Relaxed structures from a DFT study of interstitial Cr inside the layer in free-standing monolayer 2H-WSe2

They can include metastable forms and reference structures, such as a clean host or a free molecule. Learned potentials proposed many of the starting structures, and made any amorphous part.

A slab (CrSe72W36, charge -2), relaxed in r2SCAN+rVV10:
109
Lattice="19.7951 0 0 -9.8975 17.143 0 0 0 19" pbc="T T F"
Se -0.007 2.172 7.606
Se 3.337 1.93 7.8
Se 6.633 1.905 7.839
Se -1.68 4.816 7.848
Se 4.98 4.79 7.817
Se 1.673 4.864 7.781
Se 3.292 7.648 7.819
Se -0.018 7.653 7.832
Se 1.62 10.479 7.844
Se -6.49 13.258 7.818
Se 6.432 13.251 7.812
Se -4.894 16.176 7.84
Se 9.926 1.913 7.867
Se 13.222 1.896 7.904
Se 16.502 1.857 7.907
Se 8.28 4.776 7.854
Se 11.564 4.769 7.884
Se 14.848 4.757 7.886
Se -3.309 7.631 7.871
Se 6.618 7.638 7.853
Se 13.195 7.63 7.899
Se 9.912 7.652 7.895
Se -4.934 10.459 7.902
Se -1.655 10.477 7.86
Se 4.91 10.452 7.869
Se 8.253 10.513 7.91
Se 11.541 10.523 7.934
Se -3.273 13.322 7.886
Se -0.01 13.328 7.858
Se 3.241 13.319 7.884
Se -8.141 16.125 7.895
Se -1.625 16.19 7.859
Se 1.654 16.192 7.879
Se 4.947 16.159 7.928
Se 9.842 13.446 8.101
Se 8.269 16.183 8.09
W 0.237 0.438 9.335
W 1.66 2.971 9.424
W 3.38 0.019 9.482
W 6.627 0 9.517
W 9.902 0.007 9.534
W -1.6 2.899 9.485
W 4.972 2.884 9.473
W 8.267 2.868 9.516
W 11.559 2.862 9.547
W -3.305 5.741 9.538
W 6.615 5.724 9.504
W 9.909 5.726 9.539
W 0.014 5.754 9.485
W 3.316 5.755 9.477
W 4.928 8.541 9.511
W -1.648 8.579 9.528
W 1.637 8.576 9.504
W 8.236 8.582 9.548
W -0.013 11.423 9.529
W 3.245 11.398 9.532
W -4.922 14.267 9.549
W -1.625 14.288 9.534
W 1.604 14.28 9.542
W 14.877 2.863 9.56
W 13.206 5.714 9.555
W -4.934 8.561 9.561
W 11.56 8.59 9.569
W -6.53 11.444 9.59
W -3.271 11.41 9.551
W 6.518 11.412 9.557
W 9.878 11.431 9.615
W -7.937 14.14 9.611
W 4.88 14.21 9.583
W 3.285 17.123 9.563
W 6.539 17.131 9.636
W 7.829 14.076 9.672
Cr 9.798 15.408 9.844
Se 3.303 1.957 11.115
Se 1.677 4.811 11.138
Se 4.953 4.774 11.147
Se 6.598 1.924 11.161
Se 9.898 1.915 11.198
Se 13.21 1.905 11.213
Se 16.556 1.925 11.218
Se 0.059 2.029 11.186
Se -1.623 4.788 11.162
Se 8.249 4.768 11.184
Se 11.549 4.766 11.211
Se 14.863 4.768 11.218
Se -3.277 7.62 11.215
Se 0.005 7.621 11.178
Se 3.282 7.612 11.173
Se 6.584 7.607 11.186
Se 9.892 7.629 11.209
Se 13.203 7.616 11.225
Se -4.9 10.449 11.235
Se 1.616 10.45 11.197
Se 4.881 10.41 11.193
Se -1.633 10.464 11.212
Se 8.208 10.464 11.243
Se 11.564 10.488 11.245
Se -3.255 13.335 11.202
Se -0.018 13.319 11.211
Se 3.203 13.289 11.217
Se -8.216 16.247 11.168
Se -4.923 16.218 11.191
Se -1.643 16.2 11.197
Se 1.623 16.188 11.214
Se -6.428 13.268 11.35
Se 9.888 13.357 11.283
Se 4.881 16.148 11.257
Se 6.356 13.163 11.389
Se 8.03 15.98 11.394

A slab (CrSe72W36, charge -2, net moment 4 μB), relaxed in r2SCAN+rVV10:
109
Lattice="19.7951 0 0 -9.8975 17.143 0 0 0 19" pbc="T T F"
Se 1.639 4.992 7.736
Se -4.735 16.062 7.72
Se 6.579 1.877 7.841
Se 9.885 1.908 7.833
Se 13.181 1.908 7.84
Se -0.034 2.109 7.827
Se 8.22 4.754 7.844
Se 11.532 4.765 7.84
Se 14.835 4.779 7.839
Se -1.682 4.918 7.769
Se 6.592 7.619 7.836
Se 9.886 7.617 7.836
Se 13.183 7.623 7.834
Se -3.32 7.668 7.83
Se -0.011 7.708 7.837
Se 3.313 7.696 7.827
Se -4.938 10.468 7.826
Se -1.633 10.49 7.822
Se 1.652 10.505 7.822
Se 4.949 10.494 7.828
Se 8.243 10.478 7.841
Se 11.549 10.473 7.842
Se -6.525 13.287 7.822
Se -3.231 13.277 7.829
Se 0.021 13.323 7.821
Se 3.279 13.321 7.833
Se 6.561 13.322 7.83
Se 9.902 13.331 7.836
Se -8.094 16.086 7.847
Se 4.815 16.145 7.76
Se 8.118 16.134 7.832
Se -1.589 16.165 7.83
Se 1.628 16.182 7.828
Se 3.206 1.832 7.912
Se 16.487 1.898 7.895
Se 4.905 4.755 7.851
W 9.911 0.001 9.5
Cr 18.722 0.528 9.5
W 1.367 0.765 9.5
W 4.932 2.832 9.5
W 8.231 2.839 9.5
W 11.528 2.858 9.5
W 14.825 2.873 9.5
W -1.69 3.138 9.5
W 1.614 3.288 9.5
W 6.568 5.715 9.5
W 9.878 5.713 9.5
W 13.183 5.726 9.5
W -3.306 5.783 9.5
W -0.028 5.814 9.5
W 3.256 5.816 9.5
W -1.666 8.621 9.5
W 1.66 8.633 9.5
W 4.958 8.606 9.5
W 8.24 8.569 9.5
W 11.538 8.567 9.5
W 14.832 8.586 9.5
W -6.563 11.411 9.5
W -3.273 11.397 9.5
W 0.01 11.438 9.5
W 3.293 11.428 9.5
W 6.578 11.434 9.5
W 9.897 11.433 9.5
W -4.843 14.238 9.5
W 8.219 14.205 9.5
W 11.612 14.16 9.5
W -1.602 14.259 9.5
W 1.638 14.278 9.5
W 4.898 14.295 9.5
W -6.22 16.851 9.5
W 6.34 17.019 9.5
W -3.24 17.07 9.5
W 3.258 17.115 9.5
Se 3.206 1.832 11.088
Se 16.488 1.898 11.105
Se 4.905 4.755 11.149
Se 6.579 1.877 11.159
Se 9.885 1.908 11.167
Se 13.181 1.908 11.16
Se -0.034 2.109 11.172
Se 8.221 4.754 11.156
Se 11.532 4.765 11.161
Se 14.835 4.779 11.161
Se -1.682 4.918 11.231
Se 6.592 7.619 11.164
Se 9.886 7.617 11.164
Se 13.183 7.623 11.166
Se -3.32 7.668 11.17
Se -0.011 7.708 11.163
Se 3.313 7.696 11.173
Se -4.938 10.468 11.174
Se -1.634 10.49 11.179
Se 1.652 10.505 11.178
Se 4.95 10.494 11.173
Se 8.243 10.478 11.159
Se 11.549 10.473 11.158
Se -6.525 13.287 11.178
Se -3.231 13.277 11.171
Se 0.021 13.323 11.18
Se 3.28 13.321 11.167
Se 6.561 13.322 11.17
Se 9.902 13.331 11.164
Se -8.094 16.086 11.153
Se 4.815 16.145 11.24
Se 8.118 16.134 11.168
Se -1.589 16.166 11.17
Se 1.628 16.182 11.172
Se 1.639 4.992 11.265
Se -4.735 16.062 11.28

A slab (CrSe72W36, charge -2, net moment 2 μB), relaxed in HSE06:
109
Lattice="19.7233 0 0 -9.8616 17.0809 0 0 0 19" pbc="T T F"
Se 0 2.139 7.729
Se 6.342 13.149 7.722
Se 9.819 13.1 7.727
Se -6.312 13.186 7.717
Se -8.095 16.217 7.733
Se 8.107 16.187 7.745
Se 8.104 10.351 7.804
Se 3.309 1.948 7.873
Se 6.591 1.91 7.911
Se 9.867 1.906 7.918
Se 13.142 1.906 7.908
Se 16.421 1.948 7.87
Se 8.22 4.748 7.916
Se -1.662 4.818 7.891
Se 1.656 4.814 7.895
Se 4.933 4.756 7.905
Se 11.502 4.754 7.918
Se 14.783 4.767 7.904
Se -3.276 7.598 7.91
Se -0.004 7.607 7.909
Se 3.263 7.586 7.905
Se 6.543 7.558 7.905
Se 9.856 7.595 7.908
Se 13.156 7.591 7.902
Se -4.854 10.386 7.884
Se -1.618 10.423 7.912
Se 1.617 10.417 7.908
Se 4.851 10.373 7.896
Se 11.543 10.448 7.906
Se -3.181 13.26 7.897
Se 0.01 13.268 7.91
Se 3.206 13.252 7.893
Se -4.854 16.127 7.874
Se -1.611 16.133 7.909
Se 1.629 16.13 7.908
Se 4.875 16.11 7.87
Cr 9.888 15.135 8.943
W -0.001 0.383 9.431
W 7.864 14.012 9.425
W -7.784 14.08 9.441
W 3.344 0.027 9.492
W 16.387 0.019 9.486
W -1.623 2.914 9.523
W 1.625 2.908 9.525
W 9.712 11.245 9.48
W 6.496 11.346 9.519
W -6.434 11.418 9.527
W -4.838 14.193 9.531
W 4.872 14.171 9.525
W 6.608 0 9.559
W 9.87 0.006 9.578
W 4.933 2.866 9.558
W 8.226 2.854 9.577
W 11.508 2.854 9.575
W 14.793 2.867 9.554
W -3.298 5.715 9.571
W -0.005 5.723 9.566
W 3.293 5.71 9.573
W 6.566 5.681 9.577
W 9.856 5.703 9.574
W 13.149 5.704 9.574
W -4.915 8.524 9.571
W -1.636 8.539 9.582
W 1.633 8.534 9.582
W 4.897 8.502 9.571
W 8.17 8.534 9.551
W 11.521 8.543 9.552
W -3.246 11.363 9.569
W 0.005 11.376 9.584
W 3.241 11.361 9.567
W -1.595 14.234 9.576
W 1.622 14.23 9.575
W 3.274 17.073 9.556
Se 9.894 13.29 10.928
Se -8.246 16.121 10.984
Se 8.255 16.087 10.963
Se 11.502 10.505 11.136
Se 3.274 1.887 11.184
Se 6.571 1.899 11.221
Se 9.869 1.906 11.239
Se 13.164 1.895 11.218
Se 16.454 1.885 11.177
Se 4.926 4.738 11.238
Se 14.789 4.747 11.232
Se -1.654 4.768 11.22
Se 1.646 4.765 11.22
Se 8.221 4.75 11.239
Se 11.504 4.756 11.233
Se -3.285 7.592 11.243
Se -0.004 7.591 11.248
Se 6.559 7.578 11.232
Se 9.856 7.622 11.212
Se 13.14 7.607 11.232
Se -4.894 10.415 11.234
Se -1.631 10.429 11.249
Se 4.893 10.405 11.215
Se 8.151 10.419 11.23
Se -3.227 13.275 11.226
Se 3.256 13.269 11.224
Se -4.922 16.13 11.185
Se -1.63 16.138 11.238
Se 1.651 16.135 11.236
Se 4.947 16.114 11.179
Se -0.002 2.019 11.264
Se 3.272 7.583 11.25
Se 1.632 10.424 11.251
Se -6.41 13.237 11.283
Se 6.456 13.205 11.266
Se 0.012 13.276 11.25

A slab (CrSe72W36, net moment 6 μB), relaxed in r2SCAN+rVV10:
109
Lattice="19.7951 0 0 -9.8975 17.143 0 0 0 19" pbc="T T F"
Cr 0.004 0.001 6.923
Se 0.001 1.945 8.7
Se 3.313 1.912 8.727
Se 6.605 1.907 8.743
Se 9.899 1.905 8.746
Se 13.192 1.907 8.743
Se 16.484 1.913 8.727
Se -1.655 4.772 8.737
Se 1.656 4.772 8.737
Se 4.954 4.765 8.743
Se 8.25 4.763 8.746
Se 11.546 4.763 8.746
Se 14.841 4.766 8.743
Se -3.301 7.622 8.745
Se 0 7.621 8.744
Se 3.3 7.621 8.745
Se 6.599 7.619 8.746
Se 9.898 7.618 8.746
Se 13.196 7.619 8.746
Se -4.948 10.474 8.745
Se -1.65 10.476 8.746
Se 1.649 10.476 8.746
Se 4.947 10.474 8.745
Se 8.247 10.471 8.742
Se 11.547 10.471 8.743
Se -6.592 13.324 8.737
Se -3.297 13.333 8.744
Se 0 13.333 8.746
Se 3.297 13.332 8.744
Se 6.593 13.324 8.737
Se 9.898 13.32 8.727
Se -8.212 16.171 8.701
Se -4.936 16.191 8.737
Se -1.646 16.19 8.745
Se 1.647 16.19 8.745
Se 4.938 16.191 8.737
Se 8.214 16.172 8.699
W 0.001 0 10.362
W 3.306 0.008 10.395
W 6.603 0.002 10.408
W 9.898 0.001 10.412
W 13.194 0.002 10.408
W 16.491 0.008 10.395
W 1.66 2.858 10.396
W 4.955 2.86 10.406
W 8.25 2.858 10.411
W 11.547 2.858 10.411
W 14.842 2.86 10.406
W 18.137 2.858 10.395
W 0 5.712 10.404
W 3.303 5.716 10.408
W 6.601 5.715 10.411
W 9.898 5.715 10.412
W 13.195 5.715 10.411
W 16.493 5.716 10.408
W -4.949 8.572 10.412
W -1.65 8.571 10.411
W 1.65 8.571 10.411
W 4.949 8.571 10.411
W 8.248 8.57 10.411
W 11.547 8.571 10.411
W -3.3 11.429 10.411
W 0 11.428 10.412
W 3.299 11.428 10.41
W 6.598 11.425 10.407
W 9.897 11.424 10.406
W 13.196 11.426 10.408
W -4.95 14.287 10.404
W -1.649 14.286 10.411
W 1.65 14.286 10.411
W 4.951 14.287 10.404
W 8.252 14.278 10.395
W 11.543 14.278 10.396
Se 0.001 1.892 12.042
Se -8.258 16.198 12.042
Se 8.26 16.198 12.042
Se 3.301 1.905 12.066
Se 6.599 1.906 12.074
Se 9.899 1.905 12.077
Se 13.198 1.906 12.074
Se 16.497 1.905 12.065
Se -1.65 4.755 12.067
Se 1.651 4.755 12.067
Se 4.95 4.761 12.074
Se 8.249 4.762 12.077
Se 11.547 4.763 12.077
Se 14.846 4.761 12.074
Se -3.3 7.618 12.076
Se 0 7.614 12.073
Se 3.299 7.618 12.076
Se 6.599 7.619 12.077
Se 9.897 7.62 12.077
Se 13.196 7.62 12.077
Se -4.95 10.477 12.076
Se -1.65 10.476 12.076
Se 1.65 10.476 12.076
Se 4.949 10.477 12.075
Se 8.248 10.477 12.074
Se 11.545 10.477 12.074
Se -6.604 13.336 12.067
Se -3.303 13.336 12.073
Se 0 13.334 12.076
Se 3.303 13.335 12.073
Se 6.605 13.336 12.067
Se 9.897 13.334 12.065
Se -4.953 16.195 12.067
Se -1.65 16.191 12.076
Se 1.651 16.191 12.076
Se 4.955 16.195 12.067

A slab (CrSe72W36, net moment 6 μB), relaxed in HSE06:
109
Lattice="19.7233 0 0 -9.8616 17.0809 0 0 0 19" pbc="T T F"
Cr 0.003 0.004 6.835
Se 0.002 1.918 8.808
Se 3.301 1.905 8.825
Se 6.582 1.9 8.838
Se 9.864 1.899 8.841
Se 13.147 1.9 8.838
Se 16.427 1.905 8.826
Se 4.937 4.747 8.838
Se 8.221 4.745 8.841
Se 11.505 4.746 8.841
Se 14.789 4.748 8.838
Se -1.647 4.751 8.834
Se 1.649 4.751 8.834
Se -3.288 7.593 8.84
Se 0 7.593 8.839
Se 3.288 7.592 8.84
Se 6.575 7.591 8.841
Se 9.862 7.59 8.841
Se 13.148 7.592 8.841
Se -4.931 10.437 8.839
Se -1.644 10.438 8.841
Se 1.643 10.438 8.841
Se 4.929 10.436 8.84
Se 8.216 10.433 8.838
Se 11.504 10.434 8.838
Se -6.571 13.279 8.834
Se -3.286 13.285 8.839
Se 0.001 13.285 8.84
Se 3.287 13.284 8.839
Se 6.572 13.278 8.834
Se 9.862 13.273 8.825
Se -8.2 16.122 8.807
Se -4.923 16.132 8.834
Se -1.641 16.132 8.839
Se 1.643 16.132 8.839
Se 4.925 16.132 8.834
Se 8.202 16.122 8.807
W 0.001 0 10.469
W 3.29 0.007 10.49
W 6.578 0.002 10.499
W 9.863 0 10.502
W 13.149 0.002 10.499
W 16.436 0.007 10.491
W 1.653 2.845 10.491
W 4.938 2.849 10.499
W 8.221 2.848 10.502
W 11.507 2.848 10.502
W 14.79 2.85 10.499
W 18.075 2.845 10.491
W -3.29 5.695 10.5
W 0.001 5.692 10.497
W 3.292 5.693 10.5
W 6.577 5.694 10.502
W 9.863 5.694 10.503
W 13.149 5.695 10.503
W -4.931 8.541 10.502
W -1.644 8.54 10.501
W 1.644 8.539 10.501
W 4.931 8.54 10.502
W 8.218 8.539 10.503
W 11.505 8.54 10.502
W -3.288 11.388 10.501
W 0 11.387 10.502
W 3.288 11.387 10.502
W 6.574 11.384 10.5
W 9.86 11.382 10.499
W 13.147 11.385 10.499
W -4.933 14.235 10.496
W -1.643 14.235 10.501
W 1.645 14.235 10.501
W 4.933 14.235 10.496
W 8.223 14.23 10.491
W 11.501 14.229 10.49
Se 0.003 1.888 12.142
Se -8.225 16.137 12.141
Se 8.228 16.137 12.142
Se 3.29 1.898 12.155
Se 6.577 1.898 12.163
Se 9.864 1.898 12.164
Se 13.151 1.898 12.162
Se 16.438 1.898 12.155
Se -1.644 4.739 12.157
Se 1.646 4.738 12.156
Se 4.933 4.744 12.163
Se 8.22 4.745 12.165
Se 11.506 4.745 12.165
Se 14.793 4.744 12.163
Se -3.287 7.591 12.163
Se 0 7.588 12.161
Se 3.287 7.59 12.163
Se 6.575 7.591 12.165
Se 9.862 7.592 12.165
Se 13.149 7.592 12.164
Se -4.933 10.44 12.162
Se -1.645 10.439 12.162
Se 1.644 10.438 12.163
Se 4.931 10.438 12.163
Se 8.218 10.438 12.163
Se 11.503 10.439 12.162
Se -6.58 13.288 12.156
Se -3.29 13.288 12.16
Se 0.001 13.286 12.163
Se 3.291 13.287 12.161
Se 6.581 13.287 12.156
Se 9.862 13.285 12.155
Se -4.935 16.136 12.156
Se -1.643 16.133 12.163
Se 1.646 16.132 12.163
Se 4.938 16.135 12.156

A slab (CrSe72W36, charge -1, net moment 3 μB), relaxed in HSE06:
109
Lattice="19.7233 0 0 -9.8616 17.0809 0 0 0 19" pbc="T T F"
Se 0.001 2.149 7.729
Se 9.863 13.138 7.746
Se -6.352 13.154 7.729
Se 6.355 13.154 7.729
Se -8.093 16.2 7.746
Se 8.096 16.2 7.746
Se 6.587 1.901 7.907
Se 9.863 1.897 7.914
Se 13.139 1.901 7.907
Se 3.307 1.953 7.869
Se 16.419 1.953 7.869
Se 8.222 4.739 7.913
Se 11.504 4.739 7.914
Se -1.66 4.822 7.891
Se 1.663 4.822 7.891
Se 4.942 4.761 7.903
Se 14.785 4.761 7.903
Se -3.274 7.595 7.904
Se 0.001 7.612 7.906
Se 3.277 7.595 7.904
Se 6.564 7.57 7.903
Se 9.863 7.575 7.907
Se 13.163 7.57 7.903
Se -4.868 10.379 7.891
Se -1.621 10.422 7.905
Se 1.624 10.422 7.905
Se 4.871 10.379 7.891
Se 8.178 10.389 7.869
Se 11.548 10.389 7.869
Se -3.207 13.256 7.891
Se 0.001 13.268 7.904
Se 3.21 13.256 7.891
Se -4.869 16.115 7.869
Se -1.621 16.126 7.903
Se 1.623 16.126 7.903
Se 4.872 16.115 7.869
Cr 9.863 15.179 8.982
W 0.001 0.406 9.44
W -7.862 14.026 9.44
W 7.865 14.026 9.44
W 3.348 0.03 9.489
W 16.379 0.03 9.489
W -1.626 2.919 9.525
W 1.629 2.918 9.525
W 9.863 11.315 9.489
W -6.5 11.36 9.525
W 6.503 11.36 9.525
W -4.872 14.179 9.525
W 4.875 14.179 9.525
W 9.863 -0.001 9.574
W 8.222 2.845 9.574
W 11.504 2.845 9.574
W 4.934 2.864 9.555
W 14.792 2.864 9.555
W -3.299 5.717 9.57
W 0.001 5.728 9.564
W 3.302 5.717 9.57
W 6.578 5.688 9.574
W 9.863 5.686 9.574
W 13.148 5.688 9.574
W -4.913 8.512 9.57
W -1.637 8.54 9.578
W 1.64 8.54 9.578
W 4.915 8.512 9.57
W 8.202 8.525 9.555
W 11.525 8.525 9.555
W -3.252 11.364 9.564
W 0.001 11.377 9.578
W 3.255 11.364 9.564
W -1.612 14.228 9.57
W 1.615 14.228 9.57
W -3.266 17.068 9.555
W 3.269 17.068 9.555
Se 9.863 13.314 10.975
Se -8.245 16.112 10.975
Se 8.248 16.112 10.975
Se 3.275 1.892 11.182
Se 6.566 1.889 11.218
Se 9.863 1.896 11.237
Se 13.16 1.889 11.218
Se 16.451 1.892 11.182
Se 4.934 4.742 11.233
Se 8.221 4.74 11.237
Se 11.505 4.74 11.237
Se 14.792 4.742 11.233
Se -1.651 4.776 11.219
Se 1.654 4.776 11.219
Se -3.28 7.591 11.245
Se 0.002 7.597 11.244
Se 3.283 7.591 11.245
Se 6.576 7.586 11.233
Se 9.863 7.599 11.218
Se 13.15 7.586 11.233
Se -4.904 10.409 11.219
Se -1.634 10.43 11.244
Se 1.637 10.43 11.244
Se 4.907 10.409 11.219
Se 8.214 10.447 11.182
Se 11.512 10.447 11.182
Se -3.251 13.272 11.219
Se 0.001 13.275 11.245
Se 3.254 13.272 11.219
Se -4.938 16.117 11.182
Se -1.64 16.129 11.233
Se 1.643 16.129 11.233
Se 4.941 16.117 11.182
Se 0.001 2.038 11.271
Se -6.449 13.21 11.271
Se 6.452 13.21 11.271

A slab (CrSe72W36, net moment 2 μB), relaxed in HSE06:
109
Lattice="19.7233 0 0 -9.8616 17.0809 0 0 0 19" pbc="T T F"
Se 0.004 2.096 7.729
Se -6.4 13.189 7.728
Se 6.375 13.17 7.726
Se 3.296 1.928 7.84
Se 6.581 1.902 7.843
Se 9.866 1.903 7.837
Se 13.151 1.898 7.844
Se 16.439 1.917 7.843
Se 8.224 4.745 7.837
Se 11.505 4.745 7.837
Se -1.656 4.799 7.837
Se 1.66 4.801 7.836
Se 4.941 4.755 7.835
Se 14.788 4.752 7.835
Se -3.28 7.595 7.83
Se -0.001 7.606 7.831
Se 3.277 7.593 7.829
Se 6.572 7.583 7.835
Se 9.863 7.593 7.844
Se 13.153 7.584 7.835
Se -4.89 10.4 7.837
Se -1.632 10.429 7.831
Se 1.625 10.427 7.831
Se 4.88 10.388 7.834
Se 8.198 10.429 7.843
Se 11.523 10.431 7.843
Se -3.229 13.271 7.835
Se -0.003 13.275 7.829
Se 3.219 13.266 7.834
Se -4.901 16.125 7.84
Se -1.629 16.135 7.835
Se 1.635 16.134 7.835
Se 4.913 16.119 7.843
Se 9.844 13.281 7.894
Se 8.205 16.118 7.894
Se -8.185 16.151 7.909
W 3.352 0.037 9.5
W 9.866 0.006 9.5
W 16.394 0.024 9.5
W 0.023 0.409 9.501
W 11.506 2.85 9.5
W -1.627 2.913 9.501
W 1.636 2.919 9.501
W 4.937 2.868 9.501
W 8.226 2.851 9.5
W 14.797 2.861 9.5
W -3.3 5.718 9.5
W 0.002 5.728 9.501
W 3.303 5.718 9.501
W 6.582 5.694 9.5
W 9.865 5.692 9.5
W 13.147 5.692 9.5
W -4.916 8.517 9.5
W -1.64 8.542 9.5
W 1.637 8.54 9.5
W 4.913 8.511 9.5
W 8.205 8.535 9.5
W 11.52 8.537 9.5
W 9.862 11.339 9.5
W -6.509 11.369 9.5
W -3.256 11.371 9.5
W -0.003 11.381 9.5
W 3.251 11.366 9.5
W 6.496 11.353 9.5
W -7.852 14.049 9.5
W 7.829 14.009 9.5
W -4.872 14.191 9.5
W -1.614 14.235 9.5
W 1.61 14.233 9.5
W 4.862 14.183 9.5
Cr 9.83 15.164 9.499
W -3.266 17.076 9.5
W 3.276 17.072 9.5
Se 9.843 13.281 11.105
Se 8.206 16.118 11.105
Se -8.185 16.151 11.091
Se 3.296 1.928 11.161
Se 6.581 1.902 11.158
Se 9.866 1.903 11.164
Se 13.151 1.898 11.157
Se 16.439 1.917 11.158
Se 8.224 4.745 11.164
Se 11.505 4.745 11.164
Se -1.656 4.799 11.164
Se 1.66 4.801 11.165
Se 4.941 4.756 11.166
Se 14.788 4.752 11.165
Se -3.28 7.595 11.171
Se -0.002 7.606 11.17
Se 3.277 7.593 11.172
Se 6.572 7.583 11.166
Se 9.863 7.593 11.157
Se 13.153 7.584 11.165
Se -4.89 10.4 11.164
Se -1.632 10.43 11.17
Se 1.625 10.427 11.17
Se 4.88 10.389 11.166
Se 8.198 10.429 11.158
Se 11.523 10.432 11.158
Se -3.23 13.271 11.165
Se -0.003 13.276 11.172
Se 3.219 13.266 11.166
Se -4.901 16.124 11.161
Se -1.629 16.135 11.166
Se 1.635 16.134 11.165
Se 4.913 16.119 11.158
Se 0.004 2.096 11.273
Se -6.401 13.189 11.272
Se 6.376 13.17 11.274

A slab (CrSe72W36, charge -2, net moment 2 μB), relaxed in HSE06:
109
Lattice="19.7233 0 0 -9.8616 17.0809 0 0 0 19" pbc="T T F"
Se -0.004 2.02 7.735
Se -6.409 13.238 7.717
Se 6.454 13.204 7.734
Se 3.274 1.887 7.817
Se 6.571 1.899 7.78
Se 9.869 1.906 7.763
Se 13.163 1.895 7.783
Se 16.453 1.887 7.822
Se 4.925 4.738 7.763
Se 14.788 4.748 7.769
Se -1.655 4.77 7.781
Se 1.646 4.765 7.782
Se 8.22 4.75 7.763
Se 11.503 4.756 7.768
Se -3.285 7.593 7.758
Se -0.004 7.591 7.754
Se 3.271 7.583 7.752
Se 6.558 7.577 7.769
Se 9.855 7.621 7.789
Se 13.14 7.608 7.769
Se -4.894 10.415 7.767
Se -1.631 10.429 7.753
Se 1.631 10.424 7.751
Se 4.892 10.405 7.787
Se 8.15 10.417 7.77
Se -3.226 13.276 7.775
Se 0.012 13.276 7.752
Se 3.256 13.268 7.778
Se -4.922 16.13 7.816
Se -1.63 16.138 7.764
Se 1.652 16.135 7.766
Se 4.947 16.114 7.823
Se 11.502 10.505 7.864
Se -8.246 16.122 8.015
Se 8.254 16.087 8.036
Se 9.894 13.289 8.071
W 6.608 0 9.442
W 9.871 0.006 9.423
W 4.932 2.865 9.443
W 8.226 2.854 9.425
W 11.508 2.854 9.426
W 14.793 2.868 9.447
W -3.299 5.716 9.431
W -0.005 5.723 9.435
W 3.293 5.71 9.429
W 6.566 5.681 9.425
W 9.855 5.703 9.428
W 13.148 5.705 9.427
W -4.916 8.525 9.43
W -1.637 8.54 9.42
W 1.632 8.534 9.42
W 4.896 8.501 9.43
W 8.169 8.534 9.45
W 11.52 8.543 9.449
W -3.246 11.363 9.432
W 0.004 11.376 9.418
W 3.241 11.361 9.435
W -1.595 14.235 9.426
W 1.622 14.23 9.427
W 3.275 17.073 9.445
W 3.344 0.027 9.508
W 16.388 0.021 9.514
W -1.624 2.914 9.477
W 1.623 2.908 9.475
W 9.71 11.244 9.52
W 6.496 11.346 9.481
W -6.435 11.419 9.473
W -4.838 14.193 9.47
W 4.872 14.171 9.475
W -0.002 0.384 9.568
W 7.864 14.011 9.574
W -7.784 14.081 9.558
Cr 9.887 15.136 10.052
Se 3.308 1.948 11.127
Se 6.591 1.909 11.091
Se 9.867 1.906 11.084
Se 13.142 1.906 11.093
Se 16.42 1.949 11.131
Se 8.22 4.748 11.086
Se -1.663 4.818 11.11
Se 1.655 4.813 11.106
Se 4.932 4.755 11.097
Se 11.502 4.754 11.083
Se 14.782 4.767 11.097
Se -3.277 7.598 11.092
Se -0.004 7.607 11.093
Se 3.263 7.586 11.097
Se 6.542 7.557 11.096
Se 9.855 7.596 11.093
Se 13.155 7.592 11.099
Se -4.856 10.387 11.118
Se -1.618 10.423 11.09
Se 1.616 10.417 11.094
Se 4.851 10.373 11.106
Se 11.542 10.449 11.093
Se -3.182 13.26 11.105
Se 0.011 13.269 11.092
Se 3.207 13.253 11.108
Se -4.855 16.127 11.127
Se -1.611 16.133 11.093
Se 1.629 16.13 11.094
Se 4.876 16.111 11.129
Se 8.104 10.351 11.197
Se -0.001 2.139 11.271
Se 6.343 13.149 11.279
Se 9.821 13.101 11.27
Se -6.313 13.187 11.283
Se -8.097 16.216 11.266
Se 8.108 16.187 11.253
